Relaxed surfaces of AlIrV2O8 (C2/m)

Miller indices refer to the conventional cell with roughly a = 8.2 Å, b = 5.5 Å, c = 6.0 Å, beta = 90.2°. A slab's termination, or an adsorbate's site, needn't be the most stable one. Unless it was free, the lattice is the bulk crystal's, which may come from another functional.

A (112) slab with CO added as an adsorbate (Al6CIr6O49V12), relaxed in r2SCAN+U with the first 24 atoms held:
74
Lattice="9.9249 0 0 1.1856 10.9979 0 0 0 21.2257" pbc="T T F"
O 3.805 0.031 5.839
O 8.764 0.032 5.837
O 3.071 8.436 5.934
O 8.032 8.436 5.934
O 3.24 2.71 6.336
O 8.204 2.711 6.335
O 2.369 5.413 6.412
O 7.332 5.413 6.412
V 3.616 10.087 6.433
V 8.576 10.087 6.431
O 1.243 0.223 6.776
O 6.202 0.222 6.774
Ir 4.693 1.472 6.824
Ir 9.656 1.47 6.824
Al 3.037 6.96 6.896
Al 7.999 6.959 6.896
V 2.449 3.874 7.243
V 7.412 3.874 7.243
O 4.681 6.514 7.514
O 9.644 6.514 7.513
O 0.805 3.21 7.631
O 5.768 3.21 7.631
O 4.179 9.592 7.932
O 9.139 9.593 7.93
O 2.129 7.339 8.371
O 7.093 7.334 8.369
O 3.379 4.074 8.619
O 8.352 4.075 8.609
O 4.347 1.545 8.809
O 9.298 1.535 8.807
V 5.488 6.676 8.98
V 10.455 6.682 8.968
O 1.473 9.958 9.004
O 6.441 9.958 9.007
Al 9.9 3.331 9.352
Al 4.956 3.394 9.367
Ir 3.008 8.847 9.361
Ir 7.972 8.84 9.361
V 4.328 0.034 9.832
V 9.285 0.023 9.839
O 4.506 7.72 9.798
O 9.478 7.732 9.773
O 5.534 5.174 9.949
O 0.569 5.133 9.951
O 1.524 2.58 10.155
O 6.493 2.619 10.167
O 3.895 10.358 10.396
O 8.852 10.354 10.39
O 1.823 7.976 10.7
O 6.792 7.971 10.694
O 4.096 3.437 11.132
O 9.076 3.454 11.094
O 0.19 0.189 11.292
O 5.155 0.22 11.283
V 2.438 2.771 11.532
V 7.44 2.795 11.523
Ir 10.089 5.178 11.91
O 3.558 6.384 11.928
Al 2.987 10.686 11.928
Al 7.949 10.701 11.922
O 8.556 6.399 11.955
Ir 5.026 5.07 12.119
V 2.375 7.543 12.238
V 7.362 7.551 12.242
O 2.488 1.242 12.392
O 7.486 1.251 12.351
O 6.639 3.94 12.438
O 1.645 3.957 12.41
O 5.998 6.698 12.844
O 2.86 9.163 12.819
O 7.822 9.193 12.814
O 1.034 6.652 12.894
C 4.477 4.696 13.805
O 4.12 4.454 14.86
